Relaxed structures from a DFT study of gaseous Si(NMe2)2; name: bis(dimethylamido)silicon

They can include metastable forms and fragments. An ion may have rearranged or come apart. Learned potentials proposed many of the starting structures.

The neutral form of Si(NMe2)2 (4 C, 12 H, 2 N and 1 Si atoms, singlet), relaxed in ωB97X-D3(BJ):
19
pbc="F F F"
Si -0.892 0.907 0.57
C 1.568 0.538 -0.876
N 0.313 1.223 -0.626
C 0.172 2.445 -1.402
H 2.406 1.257 -0.828
H 1.748 -0.233 -0.116
H 1.597 0.062 -1.875
H -0.745 2.977 -1.102
H 0.1 2.232 -2.485
H 1.033 3.121 -1.245
C -1.332 -1.264 2.145
N -0.748 -0.781 0.903
C -0.274 -1.855 0.048
H -0.574 -1.748 2.788
H -2.134 -2 1.951
H -1.764 -0.423 2.708
H -1.05 -2.637 -0.039
H -0.063 -1.482 -0.962
H 0.639 -2.338 0.444

The cation of Si(NMe2)2 (4 C, 12 H, 2 N and 1 Si atoms, charge +1, doublet), relaxed in ωB97X-D3(BJ):
19
pbc="F F F"
Si 0.121 -0.99 -0.515
C 1.336 0.586 1.4
N 1.43 -0.268 0.208
C 2.801 -0.609 -0.201
H 1.896 0.129 2.231
H 1.766 1.575 1.178
H 0.289 0.711 1.708
H 3.329 -1.116 0.62
H 3.343 0.313 -0.464
H 2.789 -1.272 -1.078
C -1.556 1.204 -0.467
N -1.366 -0.253 -0.48
C -2.598 -1.035 -0.656
H -2.1 1.517 -1.371
H -2.141 1.489 0.421
H -0.589 1.723 -0.442
H -3.101 -0.75 -1.593
H -3.276 -0.843 0.189
H -2.373 -2.111 -0.688
